Relaxed surfaces of Mo3C2 (R-3c)

Miller indices refer to the conventional cell with roughly a = 5.2 Å, c = 15.1 Å. A slab's termination, or an adsorbate's site, needn't be the most stable one. Unless it was free, the lattice is the bulk crystal's, which may come from another functional.

A (01-12) slab (12 C and 18 Mo atoms), relaxed in r2SCAN:
30
Lattice="5.1611 0 0 0 5.8778 0 0 0 24.7716" pbc="T T F"
Mo 1.582 1.114 7.525
Mo 0.998 4.052 7.525
C 5.013 2.225 7.677
C 2.728 5.164 7.677
Mo 4.254 0.433 8.55
Mo 3.488 3.372 8.55
C 2.573 1.606 9.205
C 0.008 4.544 9.205
Mo 0.85 2.623 9.778
Mo 1.731 5.562 9.778
Mo 3.44 1.75 11.124
Mo 4.302 4.689 11.124
C 0.002 2.774 11.694
C 2.579 5.713 11.694
Mo 0.904 1.01 12.386
Mo 1.676 3.948 12.386
C 2.579 2.184 13.078
C 0.002 5.123 13.078
Mo 3.44 0.269 13.647
Mo 4.302 3.208 13.647
Mo 1.731 2.335 14.994
Mo 0.85 5.274 14.994
C 2.573 0.414 15.567
C 0.008 3.353 15.567
Mo 4.254 1.586 16.222
Mo 3.488 4.525 16.222
C 2.728 2.733 17.095
C 5.013 5.672 17.095
Mo 1.582 0.906 17.247
Mo 0.998 3.844 17.247

A (11-23) slab (20 C and 30 Mo atoms), relaxed in r2SCAN:
50
Lattice="5.8778 0 0 2.2659 8.6474 0 0 0 25.9784" pbc="T T F"
C 7.385 5.782 7.499
C 2.826 2.349 8.155
C 4.375 8.014 8.201
Mo 5.623 6.293 8.314
Mo 3.934 0.435 8.426
Mo 4.695 3.246 8.422
Mo 1.165 1.22 8.649
Mo 1.743 4.143 8.612
Mo 2.522 7.112 8.566
C 5.717 4.639 9.523
C 5.205 1.709 9.58
Mo 3.174 2.198 10.394
Mo 4.701 7.982 10.428
Mo 3.944 5.163 10.503
C 2.777 6.964 10.601
C 2.212 4.042 10.717
Mo 6.223 3.019 10.841
Mo 5.359 0.128 10.916
Mo 6.871 5.862 10.863
C 3.416 0.633 11.783
C 5.114 6.347 11.881
Mo 3.209 6.837 12.729
Mo 2.414 3.959 12.831
Mo 1.682 1.158 12.854
C 6.366 2.958 12.937
C 5.816 0.01 13.042
Mo 4.623 1.811 13.124
Mo 6.156 7.657 13.148
Mo 5.361 4.78 13.249
C 3.456 5.269 14.097
C 2.888 2.335 14.196
Mo 0.946 2.841 15.062
Mo 1.699 5.754 15.116
Mo 2.347 8.598 15.137
C 6.358 7.574 15.261
C 5.793 4.652 15.378
Mo 4.626 6.453 15.475
Mo 3.13 0.771 15.584
Mo 3.869 3.634 15.55
C 1.099 1.26 16.398
C 2.853 6.977 16.455
Mo 5.14 1.749 17.33
Mo 6.048 4.504 17.413
Mo 6.827 7.473 17.366
Mo 2.37 2.533 17.553
Mo 3.875 8.37 17.556
Mo 2.947 5.323 17.664
C 3.478 0.619 17.823
C 4.195 3.602 17.778
C 7.063 5.834 18.48

A (10-14) slab (16 C and 24 Mo atoms), relaxed in r2SCAN with the first 14 atoms held:
40
Lattice="5.1611 0 0 0 7.8222 0 0 0 25.2262" pbc="T T F"
C 2.581 3.858 11.098
C 2.581 7.769 11.098
Mo 1.748 1.868 11.212
Mo 3.413 5.779 11.212
Mo 4.246 2.967 12.146
Mo 0.915 6.878 12.146
Mo 3.413 0.155 13.08
Mo 1.748 4.066 13.08
C 2.581 2.076 13.194
C 2.581 5.987 13.194
C 0 3.352 13.993
C 0 7.263 13.993
Mo 0.833 1.363 14.107
Mo 4.328 5.274 14.107
C 2.516 2.86 7.386
C 2.645 6.771 7.386
Mo 3.245 0.955 7.651
Mo 1.916 4.866 7.651
C 5.157 0.434 8.137
C 0.004 4.345 8.137
Mo 0.768 2.326 8.392
Mo 4.393 6.237 8.392
Mo 3.465 3.522 9.234
Mo 1.696 7.433 9.234
Mo 4.343 0.693 10.201
Mo 0.818 4.604 10.201
C 5.157 2.585 10.328
C 0.004 6.496 10.328
Mo 3.459 2.532 15.04
Mo 1.702 6.443 15.04
Mo 0.874 3.611 16.014
Mo 4.287 7.522 16.014
C 5.153 1.618 16.069
C 0.009 5.529 16.069
Mo 1.848 0.877 16.771
Mo 3.313 4.788 16.771
C 2.432 2.909 17.18
C 2.73 6.82 17.18
Mo 4.191 2.209 17.667
Mo 0.97 6.12 17.667

A (11-20) slab (16 C and 24 Mo atoms), relaxed in r2SCAN:
40
Lattice="5.8778 0 0 1.3461 7.7055 0 0 0 24.1523" pbc="T T F"
Mo 3.948 5.779 7.621
Mo 1.023 0.683 7.676
Mo 5.528 3.169 7.676
C 4.929 1.176 8.033
C 1.622 2.677 8.033
C 5.779 5.142 8.131
C 2.118 6.416 8.131
Mo 1.747 4.543 8.982
Mo 6.15 7.015 8.982
Mo 3.275 1.926 9.064
Mo 0.337 1.926 9.923
Mo 4.667 4.531 9.933
Mo 3.23 7.027 9.933
C 2.103 1.21 10.798
C 4.448 2.643 10.798
C 2.77 5.088 10.781
C 5.127 6.47 10.781
Mo 4.031 0.683 11.558
Mo 2.52 3.17 11.558
Mo 1.01 5.779 11.665
Mo 3.948 5.779 12.487
Mo 1.092 0.683 12.595
Mo 5.459 3.17 12.595
C 5.041 1.21 13.355
C 1.509 2.643 13.355
C 5.709 5.088 13.372
C 2.188 6.47 13.372
Mo 3.275 1.926 14.229
Mo 1.728 4.531 14.22
Mo 6.169 7.027 14.22
Mo 0.337 1.926 15.088
Mo 4.686 4.543 15.171
Mo 3.211 7.015 15.171
C 2.84 5.142 16.021
C 5.057 6.416 16.021
C 1.99 1.176 16.119
C 4.561 2.677 16.119
Mo 3.962 0.683 16.477
Mo 2.589 3.169 16.477
Mo 1.01 5.779 16.531
